Relaxed structures from a DFT study of anatase TiO2 with 2 Al for Ti and 2 interstitial Li in 8 formula units; lowest arrangement found, stress-free

They can include metastable forms, forms that only their symmetry keeps from distorting, and reference structures, such as a clean host or a free molecule. Many lattices were held, and may come from another functional. Learned potentials proposed many of the starting structures, and made any amorphous part.

A crystal, started in the anatase structure (AlLiTi3O8), loosely relaxed in PBEsol with the lattice free:
{"group": "C2", "cell": {"a": 5.389, "b": 9.255, "c": 5.37, "beta": 91.2}, "sites": [["Al", "2a", 0, 0.9981, 0], ["Li", "2b", 0, 0.0333, 0.5], ["O", "2a", 0, 0.2038, 0], ["O", "2a", 0, 0.7932, 0], ["O", "2b", 0, 0.2812, 0.5], ["O", "2b", 0, 0.7057, 0.5], ["O", "4c", 0.2395, 0.9618, 0.7422], ["O", "4c", 0.2458, 0.0335, 0.2498], ["Ti", "2b", 0, 0.4912, 0.5], ["Ti", "4c", 0.2436, 0.7498, 0.7613]]}

A crystal, started in the anatase structure (AlLiTi3O8), loosely relaxed in PBEsol with the lattice free:
{"group": "C222", "cell": {"a": 5.39, "b": 9.276, "c": 5.363}, "sites": [["Al", "2c", 0, 0.5, 0.5], ["Li", "2b", 0, 0.5, 0], ["O", "4g", 0, 0.2115, 0], ["O", "4h", 0, 0.295, 0.5], ["O", "8l", 0.2429, 0.464, 0.2468], ["Ti", "2a", 0, 0, 0], ["Ti", "4k", 0.25, 0.25, 0.2606]]}

A crystal, started in the anatase structure (AlLiTi3O8), loosely relaxed in PBEsol with the lattice free:
{"group": "P-1", "cell": {"a": 5.369, "b": 5.394, "c": 9.259, "alpha": 90.06, "beta": 90.21, "gamma": 90.68}, "sites": [["Al", "2i", 0.1241, 0.3794, 0.3782], ["Li", "2i", 0.3735, 0.6236, 0.6364], ["O", "2i", 0.1248, 0.874, 0.0853], ["O", "2i", 0.1251, 0.866, 0.6596], ["O", "2i", 0.1262, 0.3761, 0.1705], ["O", "2i", 0.1302, 0.3824, 0.5841], ["O", "2i", 0.3729, 0.1254, 0.8338], ["O", "2i", 0.3733, 0.6234, 0.9109], ["O", "2i", 0.3781, 0.6199, 0.3404], ["O", "2i", 0.3821, 0.1343, 0.4113], ["Ti", "2i", 0.1166, 0.8737, 0.8743], ["Ti", "2i", 0.3663, 0.1253, 0.6221], ["Ti", "2i", 0.371, 0.6258, 0.124]]}

A crystal, started in the anatase structure (AlLiTi3O8), loosely relaxed in PBEsol with the lattice free:
{"group": "C2", "cell": {"a": 7.656, "b": 7.564, "c": 9.259, "beta": 90.07}, "sites": [["Al", "4c", 0.1223, 0.8752, 0.1215], ["Li", "4c", 0.1252, 0.1257, 0.863], ["O", "4c", 0.1203, 0.1234, 0.1594], ["O", "4c", 0.1242, 0.8833, 0.9158], ["O", "4c", 0.1249, 0.8763, 0.3294], ["O", "4c", 0.125, 0.1246, 0.5891], ["O", "4c", 0.1252, 0.6275, 0.5854], ["O", "4c", 0.1255, 0.3757, 0.3342], ["O", "4c", 0.1262, 0.3688, 0.9113], ["O", "4c", 0.129, 0.6286, 0.1598], ["Ti", "4c", 0.121, 0.6292, 0.3738], ["Ti", "4c", 0.1276, 0.1226, 0.3766], ["Ti", "4c", 0.1289, 0.3766, 0.1225]]}

A crystal, started in the anatase structure (AlLiTi3O8), loosely relaxed in PBEsol with the lattice free:
{"group": "P2", "cell": {"a": 5.372, "b": 9.288, "c": 5.375, "beta": 90.73}, "sites": [["Al", "1c", 0.5, 0.4944, 0], ["Al", "1d", 0.5, 0.9976, 0.5], ["Li", "1a", 0, 0.5255, 0], ["Li", "1c", 0.5, 0.0178, 0], ["O", "1a", 0, 0.205, 0], ["O", "1a", 0, 0.7818, 0], ["O", "1b", 0, 0.2876, 0.5], ["O", "1b", 0, 0.7064, 0.5], ["O", "1c", 0.5, 0.2862, 0], ["O", "1c", 0.5, 0.7027, 0], ["O", "1d", 0.5, 0.2025, 0.5], ["O", "1d", 0.5, 0.7929, 0.5], ["O", "2e", 0.2436, 0.4608, 0.2385], ["O", "2e", 0.2505, 0.5333, 0.7543], ["O", "2e", 0.2564, 0.0332, 0.2479], ["O", "2e", 0.2602, 0.9605, 0.7572], ["Ti", "1a", 0, 0.993, 0], ["Ti", "1b", 0, 0.4956, 0.5], ["Ti", "2e", 0.2532, 0.2487, 0.2532], ["Ti", "2e", 0.2598, 0.7484, 0.7444]]}

A crystal, started in the anatase structure (AlLiTi3O8), relaxed in PBEsol with the lattice free:
{"group": "P-4m2", "cell": {"a": 3.782, "c": 9.366}, "sites": [["Al", "1a", 0, 0, 0], ["Li", "1b", 0.5, 0.5, 0], ["O", "2e", 0, 0, 0.2028], ["O", "2f", 0.5, 0.5, 0.2881], ["O", "2g", 0, 0.5, 0.0332], ["O", "2g", 0, 0.5, 0.4591], ["Ti", "1c", 0.5, 0.5, 0.5], ["Ti", "2g", 0, 0.5, 0.2487]]}

A crystal, started in the anatase structure (AlLiTi3O8), relaxed in r2SCAN+rVV10 with the lattice free:
{"group": "P-4m2", "cell": {"a": 3.783, "c": 9.324}, "sites": [["Al", "1a", 0, 0, 0], ["Li", "1b", 0.5, 0.5, 0], ["O", "2e", 0, 0, 0.2024], ["O", "2f", 0.5, 0.5, 0.2869], ["O", "2g", 0, 0.5, 0.0319], ["O", "2g", 0, 0.5, 0.4594], ["Ti", "1c", 0.5, 0.5, 0.5], ["Ti", "2g", 0, 0.5, 0.2478]]}

A crystal, started in the anatase structure (AlLiTi3O8), relaxed in LDA with the lattice free:
{"group": "P-4m2", "cell": {"a": 3.752, "c": 9.279}, "sites": [["Al", "1a", 0, 0, 0], ["Li", "1b", 0.5, 0.5, 0], ["O", "2e", 0, 0, 0.2031], ["O", "2f", 0.5, 0.5, 0.2877], ["O", "2g", 0, 0.5, 0.0326], ["O", "2g", 0, 0.5, 0.4595], ["Ti", "1c", 0.5, 0.5, 0.5], ["Ti", "2g", 0, 0.5, 0.2486]]}
